Relaxed structures: C2/m Pt3Si(110) on P63/mmc CaIn2P2(0001)

4 cells of Pt3Si(110) on 7 of CaIn2P2(0001), with [001] along [5-4-10]; the film is strained by −0.7% and −4.3% in the plane and +2.9% along its normal. The learned potential PET-MAD placed the film on the substrate, for up to three pairs of terminations. DFT then relaxed up to 6 Å on each side of the interface, with the rest of the substrate held and the rest of the film rigid, and the same atoms of each slab alone.

The interface (21 Ca, 42 In, 42 P, 72 Pt and 24 Si atoms), relaxed in r2SCAN+rVV10:
201
Lattice="-2.0178 10.4848 0 -8.0712 -6.9899 0 0 0 51.2" pbc="T T F"
In -8.072 -2.331 6.733
In -4.036 -2.331 6.733
In -6.054 1.164 6.733
In -2.018 1.164 6.733
In -8.072 4.659 6.733
In -4.036 4.659 6.733
In -2.018 8.154 6.733
P -8.07 -4.658 7.989
P -6.053 -1.163 7.989
P -2.017 -1.163 7.989
P -8.07 2.332 7.989
P -4.035 2.332 7.989
P -6.053 5.827 7.989
P -2.017 5.827 7.989
Ca -8.069 -6.987 9.717
Ca -6.052 -3.492 9.717
Ca -8.069 0.003 9.717
Ca -4.034 0.003 9.717
Ca -6.052 3.498 9.717
Ca -2.016 3.498 9.717
Ca -4.034 6.993 9.717
P -8.071 -2.33 11.534
P -4.036 -2.33 11.534
P -6.053 1.165 11.534
P -2.018 1.165 11.534
P -8.071 4.66 11.534
P -4.036 4.66 11.534
P -2.018 8.155 11.534
In -8.071 -4.66 12.711
In -6.053 -1.165 12.711
In -2.018 -1.165 12.711
In -8.071 2.33 12.711
In -4.036 2.33 12.711
In -6.053 5.825 12.711
In -2.018 5.825 12.711
In -8.071 -4.66 15.491
In -6.053 -1.165 15.491
In -2.018 -1.165 15.491
In -8.071 2.33 15.491
In -4.036 2.33 15.491
In -6.053 5.825 15.491
In -2.018 5.825 15.491
P -8.071 -2.33 16.667
P -4.036 -2.33 16.667
P -6.053 1.165 16.667
P -2.018 1.165 16.667
P -8.071 4.66 16.667
P -4.036 4.66 16.667
P -2.018 8.155 16.667
Ca -6.053 -3.495 18.456
Ca -8.071 0 18.456
Ca -4.036 0 18.456
Ca 0 0 18.456
Ca -6.053 3.495 18.456
Ca -2.018 3.495 18.456
Ca -4.036 6.99 18.456
P -8.071 -4.66 20.245
P -6.053 -1.165 20.245
P -2.018 -1.165 20.245
P -8.071 2.33 20.245
P -4.036 2.33 20.245
P -6.053 5.825 20.245
P -2.018 5.825 20.245
In -8.071 -2.33 21.422
In -4.036 -2.33 21.422
In -6.053 1.165 21.422
In -2.018 1.165 21.422
In -8.071 4.66 21.422
In -4.036 4.66 21.422
In -2.018 8.155 21.422
In -8.071 -2.33 24.202
In -4.036 -2.33 24.202
In -6.053 1.165 24.202
In -2.018 1.165 24.202
In -8.071 4.66 24.202
In -4.036 4.66 24.202
In -2.018 8.155 24.202
P -8.071 -4.66 25.378
P -6.053 -1.165 25.378
P -2.018 -1.165 25.378
P -8.071 2.33 25.378
P -4.036 2.33 25.378
P -6.053 5.825 25.378
P -2.018 5.825 25.378
Ca -6.048 3.514 27.14
Ca -6.045 -3.502 27.169
Ca -8.084 0.001 27.16
Ca -4.025 0.003 27.191
Ca -10.078 3.466 27.188
Ca -2.011 3.49 27.173
Ca -4.061 7.018 27.178
P -8.037 -2.35 28.9
P -6.087 1.222 28.853
P -8.029 4.661 28.893
P -4.033 4.712 28.902
P -4.127 -2.272 29.027
P -1.932 1.142 28.993
P -2.056 8.055 29.001
In -4.024 2.34 29.967
In -8.152 2.348 30.098
In -7.962 -4.633 30.21
In -2.026 -1.198 30.238
In -6.156 -0.997 30.194
In -1.953 5.655 30.232
In -6.034 5.867 30.184
Pt -8 -1.043 32.329
Pt -9.018 4.26 32.308
Pt -4.89 7.641 32.36
Pt -3.893 2.426 32.541
Pt -1.426 3.674 32.477
Pt -3.727 5.193 32.464
Pt -6.81 -3.523 32.593
Pt -2.931 -0.12 32.693
Pt -5.59 0.234 32.664
Pt -7.972 1.708 32.675
Pt -2.563 9.069 32.657
Si -6.09 3.109 32.784
Pt -6.458 5.411 32.771
Si -4.994 -2.035 32.89
Si -1.11 1.385 32.862
Si -2.034 6.808 32.903
Si -2.966 4.047 34.517
Si -6.081 -4.65 34.661
Si -1.971 -1.169 34.709
Si -7.053 0.542 34.697
Pt -6.551 -1.727 34.817
Pt -7.524 3.576 34.794
Pt -3.514 7.041 34.846
Pt -4.177 -3.197 34.914
Pt -0.117 0.36 34.909
Pt -2.513 1.759 34.867
Pt -5.218 2.04 34.927
Pt -1.165 5.566 34.878
Pt -8.243 -3.895 35.278
Pt -4.181 -0.465 35.317
Pt -9.212 1.341 35.283
Pt -5.107 4.78 35.277
Pt -5.983 -3.7 36.966
Pt -1.929 -0.196 36.979
Pt -6.991 1.555 36.981
Pt -2.938 5.041 36.968
Pt -5.966 -0.962 37.427
Pt -1.93 2.533 37.427
Pt -6.975 4.28 37.427
Pt -2.939 7.775 37.427
Pt -7.627 -5.868 37.479
Si -8.163 -2.909 37.496
Pt -3.592 -2.373 37.479
Pt -8.636 -0.626 37.479
Si -4.127 0.586 37.496
Si -9.172 2.333 37.496
Pt -4.601 2.869 37.479
Si -5.136 5.828 37.496
Pt -7.242 -3.876 39.549
Si -5.045 -1.929 39.479
Pt -3.206 -0.381 39.549
Pt -5.579 1.03 39.495
Pt -8.25 1.367 39.549
Si -1.01 1.565 39.479
Si -6.054 3.313 39.479
Pt -1.543 4.525 39.495
Pt -4.215 4.861 39.549
Pt -6.588 6.273 39.495
Si -2.018 6.808 39.479
Pt -2.552 9.767 39.495
Pt -7.24 -1.147 39.998
Pt -3.205 2.348 39.998
Pt -8.249 4.095 39.998
Pt -4.214 7.59 39.998
Pt -4.998 -0.897 41.643
Pt -0.962 2.598 41.643
Pt -6.007 4.345 41.643
Pt -1.971 7.84 41.643
Pt -7.996 -6.898 42.06
Pt -3.96 -3.403 42.06
Pt -6.672 -3.108 42.142
Pt -9.005 -1.655 42.06
Pt -2.636 0.387 42.142
Pt -4.969 1.839 42.06
Pt -7.681 2.134 42.142
Pt -3.645 5.629 42.142
Si -7.171 -0.133 42.278
Si -3.135 3.362 42.278
Si -8.18 5.109 42.278
Si -4.144 8.604 42.278
Pt -7.641 -4.979 44.211
Pt -3.605 -1.485 44.211
Pt -8.65 0.263 44.211
Pt -4.614 3.758 44.211
Si -8.07 -2.688 44.281
Pt -6.292 -1.153 44.271
Si -4.034 0.807 44.281
Pt -2.256 2.341 44.271
Si -9.079 2.555 44.281
Pt -7.301 4.089 44.271
Si -5.043 6.05 44.281
Pt -3.265 7.584 44.271
Pt -5.203 -3.693 44.483
Pt -1.167 -0.198 44.483
Pt -6.212 1.55 44.483
Pt -2.176 5.044 44.483

The strained slab of C2/m Pt3Si(110) alone (72 Pt and 24 Si atoms), relaxed in r2SCAN+rVV10:
96
Lattice="-2.0178 10.4848 0 -8.0712 -6.9899 0 0 0 25.6" pbc="T T F"
Pt -7.953 -1.083 6.788
Pt -3.917 2.412 6.788
Pt -8.962 4.159 6.788
Pt -4.927 7.654 6.788
Pt -6.862 -3.638 6.997
Si -5.093 -2.111 6.976
Pt -2.827 -0.143 6.997
Si -1.057 1.384 6.976
Pt -7.871 1.604 6.997
Si -6.101 3.131 6.976
Pt -3.836 5.099 6.997
Si -2.066 6.626 6.976
Pt -5.512 0.184 7.069
Pt -1.476 3.679 7.069
Pt -6.521 5.427 7.07
Pt -2.486 8.921 7.069
Si -5.997 -4.668 8.994
Si -1.962 -1.173 8.994
Si -7.006 0.574 8.993
Si -2.97 4.069 8.994
Pt -6.507 -1.704 9.125
Pt -2.472 1.791 9.125
Pt -7.517 3.539 9.124
Pt -3.481 7.033 9.125
Pt -4.158 -3.141 9.213
Pt -0.123 0.354 9.213
Pt -5.168 2.101 9.213
Pt -1.131 5.596 9.213
Pt -8.181 -3.902 9.625
Pt -4.146 -0.407 9.625
Pt -9.19 1.341 9.625
Pt -5.154 4.835 9.625
Pt -5.934 -3.672 11.28
Pt -1.898 -0.177 11.28
Pt -6.943 1.571 11.28
Pt -2.907 5.066 11.28
Pt -5.933 -0.938 11.737
Pt -1.898 2.557 11.737
Pt -6.942 4.304 11.737
Pt -2.907 7.799 11.737
Pt -7.595 -5.844 11.789
Si -8.13 -2.885 11.806
Pt -3.559 -2.349 11.789
Pt -8.604 -0.602 11.789
Si -4.095 0.61 11.806
Si -9.139 2.357 11.806
Pt -4.568 2.893 11.789
Si -5.104 5.852 11.806
Si -5.013 -1.905 13.789
Pt -5.546 1.054 13.805
Si -0.977 1.59 13.789
Si -6.022 3.337 13.789
Pt -1.511 4.549 13.805
Pt -6.555 6.297 13.805
Si -1.986 6.832 13.789
Pt -2.52 9.791 13.805
Pt -7.209 -3.852 13.859
Pt -3.174 -0.357 13.859
Pt -8.218 1.391 13.859
Pt -4.183 4.886 13.859
Pt -7.208 -1.123 14.308
Pt -3.173 2.372 14.308
Pt -8.217 4.119 14.308
Pt -4.181 7.614 14.308
Pt -4.965 -0.873 15.953
Pt -0.93 2.622 15.953
Pt -5.974 4.369 15.953
Pt -1.939 7.864 15.953
Pt -7.964 -6.874 16.37
Pt -3.928 -3.379 16.37
Pt -8.973 -1.631 16.37
Pt -4.937 1.864 16.37
Pt -6.64 -3.084 16.452
Pt -2.604 0.411 16.452
Pt -7.649 2.158 16.452
Pt -3.613 5.653 16.452
Si -7.139 -0.109 16.587
Si -3.103 3.386 16.587
Si -8.148 5.133 16.587
Si -4.112 8.628 16.587
Pt -7.609 -4.955 18.521
Pt -3.573 -1.461 18.521
Pt -8.618 0.287 18.521
Pt -4.582 3.782 18.521
Si -8.037 -2.663 18.59
Pt -6.259 -1.129 18.581
Si -4.002 0.831 18.59
Pt -2.224 2.366 18.581
Si -9.046 2.579 18.59
Pt -7.268 4.113 18.581
Si -5.011 6.074 18.59
Pt -3.233 7.608 18.581
Pt -5.17 -3.669 18.793
Pt -1.135 -0.174 18.793
Pt -6.179 1.574 18.793
Pt -2.144 5.069 18.793

The interface (21 Ca, 42 In, 42 P, 72 Pt and 24 Si atoms), relaxed in r2SCAN+rVV10:
201
Lattice="-2.0178 10.4848 0 -8.0712 -6.9899 0 0 0 51.2" pbc="T T F"
In -8.072 -2.331 6.766
In -4.036 -2.331 6.766
In -6.054 1.164 6.766
In -2.018 1.164 6.766
In -8.072 4.659 6.766
In -4.036 4.659 6.766
In -2.018 8.154 6.766
P -8.07 -4.658 8.023
P -6.053 -1.163 8.023
P -2.017 -1.163 8.023
P -8.07 2.332 8.023
P -4.035 2.332 8.023
P -6.053 5.827 8.023
P -2.017 5.827 8.023
Ca -8.069 -6.987 9.751
Ca -6.052 -3.492 9.751
Ca -8.069 0.003 9.751
Ca -4.034 0.003 9.751
Ca -6.052 3.498 9.751
Ca -2.016 3.498 9.751
Ca -4.034 6.993 9.751
P -8.071 -2.33 11.568
P -4.036 -2.33 11.568
P -6.053 1.165 11.568
P -2.018 1.165 11.568
P -8.071 4.66 11.568
P -4.036 4.66 11.568
P -2.018 8.155 11.568
In -8.071 -4.66 12.745
In -6.053 -1.165 12.745
In -2.018 -1.165 12.745
In -8.071 2.33 12.745
In -4.036 2.33 12.745
In -6.053 5.825 12.745
In -2.018 5.825 12.745
In -8.071 -4.66 15.525
In -6.053 -1.165 15.525
In -2.018 -1.165 15.525
In -8.071 2.33 15.525
In -4.036 2.33 15.525
In -6.053 5.825 15.525
In -2.018 5.825 15.525
P -8.071 -2.33 16.701
P -4.036 -2.33 16.701
P -6.053 1.165 16.701
P -2.018 1.165 16.701
P -8.071 4.66 16.701
P -4.036 4.66 16.701
P -2.018 8.155 16.701
Ca -6.053 -3.495 18.49
Ca -8.071 0 18.49
Ca -4.036 0 18.49
Ca 0 0 18.49
Ca -6.053 3.495 18.49
Ca -2.018 3.495 18.49
Ca -4.036 6.99 18.49
P -8.071 -4.66 20.279
P -6.053 -1.165 20.279
P -2.018 -1.165 20.279
P -8.071 2.33 20.279
P -4.036 2.33 20.279
P -6.053 5.825 20.279
P -2.018 5.825 20.279
In -8.071 -2.33 21.456
In -4.036 -2.33 21.456
In -6.053 1.165 21.456
In -2.018 1.165 21.456
In -8.071 4.66 21.456
In -4.036 4.66 21.456
In -2.018 8.155 21.456
In -8.071 -2.33 24.236
In -4.036 -2.33 24.236
In -6.053 1.165 24.236
In -2.018 1.165 24.236
In -8.071 4.66 24.236
In -4.036 4.66 24.236
In -2.018 8.155 24.236
P -8.071 -4.66 25.412
P -6.053 -1.165 25.412
P -2.018 -1.165 25.412
P -8.071 2.33 25.412
P -4.036 2.33 25.412
P -6.053 5.825 25.412
P -2.018 5.825 25.412
Ca -8.058 -6.969 27.226
Ca -6.072 -3.494 27.19
Ca -8.108 0.002 27.228
Ca -4.038 -0.007 27.203
Ca -6.051 3.502 27.203
Ca -2 3.474 27.194
Ca -4.028 7.014 27.168
P -4.062 -2.38 28.888
P -3.947 4.705 28.885
P -8.108 -2.367 29.008
P -6.104 1.148 28.959
P -2.004 1.137 29.001
P -8.006 4.72 28.994
P -2.099 8.238 29.035
In -4.064 2.368 30.015
In -6.064 -1.215 30.124
In -8.115 2.399 30.203
In -5.877 5.791 30.225
In -1.962 5.923 30.233
In -8.049 -4.692 30.29
In -2.218 -1.174 30.263
Pt -6.37 3.991 32.449
Pt -9.085 4.184 32.364
Pt -3.875 5.18 32.384
Pt -5.139 7.591 32.35
Pt -8.235 -1.065 32.477
Pt -2.399 7.484 32.538
Pt -4.08 2.384 32.604
Pt -5.475 -1.466 32.682
Si -5.784 0.846 32.748
Pt -1.37 1.985 32.7
Pt -7.173 -3.569 32.787
Pt -3.051 -0.16 32.779
Pt -7.931 1.753 32.774
Si -1.765 4.292 32.849
Si -4.94 -4.211 32.912
Si -2.769 9.816 32.95
Si -4.901 4.073 34.408
Si -9.06 0.442 34.554
Pt -6.8 -0.116 34.788
Pt -2.724 3.301 34.848
Pt -7.809 5.01 34.785
Pt -3.749 8.478 34.763
Si -7.949 -4.643 35.01
Si -3.889 -1.185 35.014
Pt -5.366 6.284 35.046
Pt -8.38 -2.325 35.13
Pt -4.317 1.115 35.123
Pt -9.337 2.748 35.105
Pt -5.639 -2.703 35.201
Pt -1.558 0.74 35.219
Pt -6.577 2.595 35.212
Pt -2.684 5.987 35.247
Pt -5.226 -0.661 37.142
Pt -6.537 -4.511 37.245
Si -7.013 -2.134 37.222
Pt -2.514 -1.022 37.228
Si -2.975 1.365 37.212
Pt -1.165 2.826 37.169
Si -7.996 3.1 37.198
Pt -6.202 4.585 37.159
Si -3.992 6.579 37.212
Pt -2.191 8.055 37.16
Pt -7.546 0.744 37.276
Pt -3.497 4.208 37.315
Pt -4.189 -3.166 37.662
Pt -0.153 0.329 37.662
Pt -5.198 2.076 37.662
Pt -1.162 5.571 37.662
Pt -7.632 -3.029 39.346
Pt -3.597 0.466 39.346
Pt -8.641 2.213 39.346
Pt -4.605 5.708 39.346
Pt -6.58 -5.53 39.845
Pt -2.545 -2.035 39.845
Pt -5.283 -1.676 39.793
Pt -7.589 -0.288 39.845
Pt -1.247 1.819 39.793
Pt -3.554 3.207 39.845
Pt -6.292 3.567 39.793
Pt -2.256 7.062 39.793
Si -4.796 -4.029 39.862
Si -0.76 -0.534 39.862
Si -5.805 1.213 39.862
Si -1.769 4.708 39.862
Pt -6.245 -3.467 41.771
Pt -2.209 0.028 41.771
Pt -7.254 1.776 41.771
Pt -3.218 5.271 41.771
Pt -8.557 -2.063 41.874
Pt -4.521 1.431 41.874
Pt -9.566 3.179 41.874
Pt -5.53 6.674 41.874
Si -7.936 -5.001 42.186
Si -3.9 -1.506 42.186
Si -8.945 0.242 42.186
Si -4.909 3.737 42.186
Pt -6.127 -0.778 42.27
Pt -2.091 2.717 42.27
Pt -7.136 4.465 42.27
Pt -3.1 7.96 42.27
Pt -4.812 -2.512 44.196
Pt -0.776 0.983 44.196
Pt -5.821 2.73 44.196
Pt -1.785 6.225 44.196
Pt -6.474 -4.672 44.286
Pt -2.438 -1.177 44.286
Pt -7.483 0.571 44.286
Pt -3.447 4.066 44.286
Pt -8.73 -3.208 44.458
Si -7 -1.715 44.457
Pt -4.695 0.287 44.458
Si -2.965 1.78 44.457
Pt -9.739 2.034 44.458
Si -8.009 3.527 44.457
Pt -5.704 5.529 44.458
Si -3.973 7.022 44.457

The strained slab of C2/m Pt3Si(110) alone (72 Pt and 24 Si atoms), relaxed in r2SCAN+rVV10:
96
Lattice="-2.0178 10.4848 0 -8.0712 -6.9899 0 0 0 25.6" pbc="T T F"
Pt -3.248 -0.168 6.619
Pt -8.291 1.579 6.622
Si -6.121 0.81 6.821
Si -3.094 9.548 6.821
Pt -5.639 -1.488 6.873
Pt -8.387 -1.216 6.866
Pt -1.574 1.945 6.93
Pt -4.352 2.279 6.942
Pt -6.618 3.694 6.931
Pt -9.396 4.027 6.944
Si -2.033 4.242 6.855
Si -7.078 5.991 6.856
Pt -2.612 7.249 6.874
Pt -5.36 7.521 6.865
Pt -7.257 -3.702 7.258
Pt -4.229 5.035 7.259
Si -3.948 -1.218 8.623
Si -8.993 0.529 8.626
Pt -2.711 3.287 9.03
Pt -7.754 5.035 9.031
Pt -6.793 -0.152 9.061
Pt -3.765 8.586 9.061
Si -7.92 -4.649 9.403
Pt -4.305 1.012 9.393
Pt -9.349 2.761 9.394
Si -4.894 4.089 9.404
Pt -5.629 -2.667 9.506
Pt -8.381 -2.32 9.487
Pt -1.564 0.761 9.474
Pt -6.608 2.509 9.474
Pt -2.603 6.069 9.506
Pt -5.354 6.418 9.487
Si -3.017 1.264 11.418
Si -8.061 3.011 11.419
Pt -6.591 -4.484 11.517
Si -6.997 -2.064 11.491
Pt -5.142 -0.65 11.452
Pt -1.268 2.829 11.465
Pt -3.564 4.253 11.518
Pt -6.312 4.576 11.465
Si -3.97 6.673 11.491
Pt -2.115 8.087 11.452
Pt -2.457 -1.071 11.577
Pt -7.501 0.676 11.577
Pt -4.217 -3.148 11.942
Pt -0.181 0.347 11.942
Pt -5.226 2.094 11.942
Pt -1.19 5.589 11.942
Pt -7.66 -3.011 13.625
Pt -3.624 0.483 13.625
Pt -8.669 2.231 13.625
Pt -4.633 5.726 13.625
Pt -6.608 -5.512 14.125
Si -4.824 -4.011 14.142
Pt -2.573 -2.018 14.125
Pt -5.311 -1.658 14.073
Si -0.788 -0.516 14.142
Pt -7.617 -0.27 14.125
Si -5.832 1.231 14.142
Pt -1.275 1.837 14.073
Pt -3.581 3.225 14.125
Pt -6.32 3.585 14.073
Si -1.797 4.726 14.142
Pt -2.284 7.08 14.073
Pt -6.273 -3.449 16.051
Pt -2.237 0.046 16.051
Pt -7.282 1.794 16.051
Pt -3.246 5.289 16.051
Pt -8.585 -2.046 16.154
Pt -4.549 1.449 16.154
Pt -9.594 3.197 16.154
Pt -5.558 6.692 16.154
Si -7.964 -4.983 16.466
Si -3.928 -1.488 16.466
Si -8.973 0.26 16.466
Si -4.937 3.755 16.466
Pt -6.155 -0.76 16.55
Pt -2.119 2.735 16.55
Pt -7.163 4.483 16.55
Pt -3.128 7.978 16.55
Pt -4.84 -2.494 18.475
Pt -0.804 1 18.475
Pt -5.849 2.748 18.475
Pt -1.813 6.243 18.475
Pt -6.502 -4.654 18.566
Pt -2.466 -1.159 18.566
Pt -7.511 0.588 18.566
Pt -3.475 4.083 18.566
Pt -8.758 -3.19 18.738
Si -7.028 -1.697 18.737
Pt -4.723 0.305 18.738
Si -2.992 1.798 18.737
Pt -9.767 2.052 18.738
Si -8.037 3.545 18.737
Pt -5.732 5.547 18.738
Si -4.001 7.04 18.737
